Relaxed structures from a DFT study of these cases:
- the Ti-Ti pair (Ti on Ru's site) in Ru (P63/mmc); 96-site supercell
- Ti on Ru's site in Ru (P63/mmc); 96-site supercell

They can include metastable forms, forms that only their symmetry keeps from distorting, and reference structures, such as a clean host or a free molecule. Many lattices were held, and may come from another functional. Learned potentials proposed many of the starting structures, and made any amorphous part.

A supercell with Ti in place of Ru and Ti in place of Ru (94 Ru and 2 Ti atoms), relaxed in r2SCAN:
96
Lattice="10.8325 0 0 -5.4162 9.3812 0 0 0 12.8055" pbc="T T T"
Ti -0.041 1.587 1.135
Ru 2.725 1.573 1.084
Ru 5.412 1.56 1.069
Ru 8.101 1.57 1.068
Ru -1.371 3.926 1.068
Ru 1.375 3.923 1.065
Ru 4.057 3.904 1.07
Ru 6.774 3.907 1.066
Ru -2.707 6.26 1.069
Ru 0 6.25 1.069
Ru 2.704 6.257 1.065
Ru 5.418 6.261 1.07
Ru -4.062 8.58 1.084
Ru -1.366 8.606 1.069
Ru 1.357 8.602 1.069
Ru 4.06 8.574 1.065
Ru 1.366 0.775 3.223
Ru 4.067 0.778 3.217
Ru 6.77 0.782 3.21
Ru 9.467 0.77 3.218
Ru 0.004 3.143 3.218
Ru 2.702 3.128 3.202
Ru 5.417 3.126 3.201
Ru 8.129 3.125 3.196
Ru -1.354 5.472 3.21
Ru 1.355 5.471 3.205
Ru 4.061 5.473 3.204
Ru 6.771 5.472 3.201
Ru -2.702 7.815 3.217
Ru 0 7.818 3.201
Ru 2.71 7.818 3.205
Ru 5.413 7.822 3.202
Ru 0 1.563 5.324
Ru 2.711 1.573 5.346
Ru 5.42 1.566 5.337
Ru 8.119 1.57 5.342
Ru -1.362 3.911 5.342
Ru 1.361 3.91 5.348
Ru 4.065 3.911 5.332
Ru 6.772 3.908 5.334
Ru -2.709 6.25 5.337
Ru 0.001 6.256 5.337
Ru 2.708 6.254 5.338
Ru 5.416 6.25 5.332
Ru -4.069 8.592 5.346
Ru -1.354 8.599 5.333
Ru 1.353 8.598 5.337
Ru 4.064 8.592 5.348
Ru 1.354 0.782 7.481
Ru 4.068 0.776 7.464
Ru 6.767 0.779 7.468
Ru 9.475 0.773 7.459
Ru 0.006 3.134 7.459
Ru 2.706 3.134 7.457
Ru 5.418 3.129 7.469
Ru 8.124 3.127 7.473
Ru -1.353 5.477 7.468
Ru 1.354 5.476 7.474
Ru 4.062 5.472 7.467
Ru 6.77 5.471 7.469
Ru -2.7 7.816 7.464
Ru -0.002 7.819 7.471
Ru 2.705 7.816 7.474
Ru 5.409 7.816 7.457
Ru -0.012 1.57 9.583
Ru 2.72 1.575 9.587
Ru 5.416 1.563 9.595
Ru 8.12 1.567 9.588
Ru -1.36 3.911 9.588
Ru 1.358 3.904 9.603
Ru 4.06 3.908 9.6
Ru 6.77 3.909 9.605
Ru -2.708 6.254 9.595
Ru -0.001 6.255 9.605
Ru 2.709 6.253 9.602
Ru 5.416 6.256 9.6
Ru -4.066 8.583 9.587
Ru -1.358 8.602 9.61
Ru 1.353 8.6 9.605
Ru 4.068 8.598 9.603
Ti 1.395 0.758 11.67
Ru 4.085 0.776 11.737
Ru 6.775 0.785 11.736
Ru 9.462 0.772 11.721
Ru 0 3.146 11.721
Ru 5.413 3.125 11.736
Ru 8.137 3.12 11.737
Ru 2.71 3.152 11.74
Ru -1.355 5.467 11.736
Ru 1.353 5.466 11.735
Ru 4.067 5.47 11.74
Ru 6.771 5.476 11.736
Ru -2.691 7.801 11.737
Ru -0.004 7.82 11.74
Ru 2.713 7.822 11.735
Ru 5.395 7.803 11.74

A supercell with Ti in place of Ru and Ti in place of Ru (94 Ru and 2 Ti atoms), relaxed in r2SCAN:
96
Lattice="10.8325 0 0 -5.4162 9.3812 0 0 0 12.8055" pbc="T T T"
Ru 8.092 1.557 1.043
Ru -1.365 3.94 1.043
Ti -0.009 1.569 1.076
Ru 2.727 1.571 1.067
Ru 5.422 1.562 1.071
Ru 1.367 3.925 1.064
Ru 4.058 3.906 1.063
Ru 6.767 3.911 1.053
Ru -2.704 6.25 1.071
Ru -0.002 6.252 1.063
Ru 2.705 6.256 1.065
Ru 5.416 6.259 1.063
Ru -4.06 8.579 1.067
Ru -1.358 8.602 1.067
Ru 1.355 8.602 1.063
Ru 4.055 8.58 1.064
Ru 1.358 0.78 3.215
Ru 4.066 0.784 3.205
Ru 6.757 0.765 3.204
Ru 9.489 0.751 3.225
Ru 0.032 3.134 3.225
Ru 2.702 3.129 3.197
Ru 5.398 3.119 3.201
Ti 8.134 3.122 3.193
Ru -1.347 5.492 3.204
Ru 1.353 5.47 3.206
Ru 4.067 5.47 3.202
Ru 6.768 5.492 3.201
Ru -2.708 7.813 3.205
Ru 0.003 7.816 3.203
Ru 2.71 7.82 3.206
Ru 5.412 7.822 3.197
Ru -0.003 1.565 5.322
Ru 2.712 1.568 5.345
Ru 5.422 1.565 5.335
Ru 1.362 3.91 5.349
Ru 4.063 3.907 5.338
Ru 6.767 3.911 5.345
Ru -2.707 6.248 5.335
Ru 0.001 6.254 5.342
Ru 2.711 6.253 5.34
Ru 5.418 6.254 5.338
Ru -4.064 8.594 5.345
Ru -1.352 8.598 5.336
Ru 1.354 8.599 5.342
Ru 4.065 8.592 5.349
Ru 8.119 1.558 5.355
Ru -1.352 3.916 5.355
Ru 1.352 0.783 7.47
Ru 4.067 0.781 7.468
Ru 6.761 0.779 7.476
Ru 9.486 0.78 7.477
Ru 0.006 3.122 7.477
Ru 2.708 3.125 7.471
Ru 5.414 3.122 7.476
Ru 8.127 3.125 7.458
Ru -1.356 5.481 7.476
Ru 1.356 5.475 7.47
Ru 4.064 5.471 7.471
Ru 6.774 5.477 7.476
Ru -2.705 7.814 7.468
Ru -0.001 7.818 7.474
Ru 2.707 7.814 7.47
Ru 5.418 7.819 7.471
Ru -0.003 1.565 9.616
Ru 2.711 1.569 9.598
Ru 5.417 1.565 9.603
Ru 8.119 1.569 9.597
Ru -1.361 3.911 9.597
Ru 1.363 3.911 9.598
Ru 4.058 3.909 9.606
Ru 6.773 3.907 9.604
Ru -2.71 6.253 9.603
Ru 0.001 6.258 9.604
Ru 2.709 6.253 9.6
Ru 5.413 6.258 9.606
Ru -4.066 8.594 9.598
Ru -1.356 8.6 9.603
Ru 1.352 8.597 9.604
Ru 4.064 8.591 9.598
Ru 1.358 0.78 11.729
Ru 4.061 0.783 11.736
Ru 6.762 0.78 11.725
Ru 9.476 0.774 11.719
Ru 0.005 3.133 11.719
Ru 2.702 3.125 11.739
Ru 5.412 3.123 11.73
Ru -1.357 5.48 11.725
Ru 1.354 5.473 11.732
Ru 4.06 5.473 11.738
Ru 6.772 5.478 11.73
Ru -2.71 7.818 11.736
Ru -0.003 7.819 11.734
Ru 2.707 7.817 11.732
Ru 5.415 7.824 11.739
Ru 8.128 3.125 11.752

A supercell with Ti in place of Ru and Ti in place of Ru (94 Ru and 2 Ti atoms), relaxed in r2SCAN:
96
Lattice="10.8325 0 0 -5.4162 9.3812 0 0 0 12.8055" pbc="T T T"
Ti 0 1.564 1.107
Ru 2.735 1.574 1.057
Ru 5.416 1.561 1.063
Ru 8.098 1.574 1.057
Ru -1.377 3.926 1.057
Ru 1.377 3.926 1.057
Ru 4.056 3.905 1.069
Ru 6.776 3.905 1.069
Ru 0 6.249 1.067
Ru -2.706 6.255 1.063
Ru 2.706 6.255 1.063
Ru 5.416 6.261 1.069
Ru -4.058 8.571 1.057
Ru -1.359 8.602 1.067
Ru 1.359 8.602 1.067
Ru 4.058 8.571 1.057
Ru 1.387 0.763 3.201
Ru 4.062 0.783 3.201
Ru 6.771 0.783 3.201
Ru 9.446 0.763 3.201
Ru 2.694 3.119 3.201
Ru 5.416 3.126 3.201
Ru 8.138 3.119 3.201
Ru 0 3.165 3.201
Ru -1.355 5.472 3.201
Ru 1.355 5.472 3.201
Ru 4.061 5.473 3.201
Ru 6.771 5.473 3.201
Ru -2.709 7.817 3.201
Ru 0 7.818 3.201
Ru 2.709 7.817 3.201
Ru 5.416 7.834 3.201
Ti 0 1.564 5.296
Ru 2.735 1.574 5.346
Ru 5.416 1.561 5.34
Ru 8.098 1.574 5.346
Ru -1.377 3.926 5.346
Ru 1.377 3.926 5.346
Ru 4.056 3.905 5.334
Ru 6.776 3.905 5.334
Ru 0 6.249 5.336
Ru -2.706 6.255 5.34
Ru 2.706 6.255 5.34
Ru 5.416 6.261 5.334
Ru -4.058 8.571 5.346
Ru -1.359 8.602 5.336
Ru 1.359 8.602 5.336
Ru 4.058 8.571 5.346
Ru 1.361 0.778 7.486
Ru 4.064 0.781 7.474
Ru 6.768 0.781 7.474
Ru 9.472 0.778 7.486
Ru 0 3.135 7.486
Ru 2.703 3.124 7.468
Ru 5.416 3.128 7.469
Ru 8.13 3.124 7.468
Ru -1.354 5.475 7.474
Ru 1.354 5.475 7.474
Ru 4.063 5.472 7.469
Ru 6.77 5.472 7.469
Ru -2.706 7.817 7.474
Ru 0 7.818 7.47
Ru 2.706 7.817 7.474
Ru 5.416 7.824 7.468
Ru 0 1.564 9.604
Ru 2.717 1.573 9.604
Ru 5.416 1.566 9.604
Ru 8.115 1.573 9.604
Ru -1.367 3.912 9.604
Ru 1.367 3.912 9.604
Ru 4.06 3.908 9.604
Ru 6.772 3.908 9.604
Ru -2.71 6.253 9.604
Ru 0 6.256 9.604
Ru 2.71 6.253 9.604
Ru 5.416 6.257 9.604
Ru -4.066 8.587 9.604
Ru -1.352 8.598 9.604
Ru 1.352 8.598 9.604
Ru 4.066 8.587 9.604
Ru 1.361 0.778 11.722
Ru 4.064 0.781 11.734
Ru 6.768 0.781 11.734
Ru 9.472 0.778 11.722
Ru 0 3.135 11.722
Ru 2.703 3.124 11.74
Ru 5.416 3.128 11.739
Ru 8.13 3.124 11.74
Ru -1.354 5.475 11.734
Ru 1.354 5.475 11.734
Ru 4.063 5.472 11.739
Ru 6.77 5.472 11.739
Ru -2.706 7.817 11.734
Ru 0 7.818 11.738
Ru 2.706 7.817 11.734
Ru 5.416 7.824 11.74
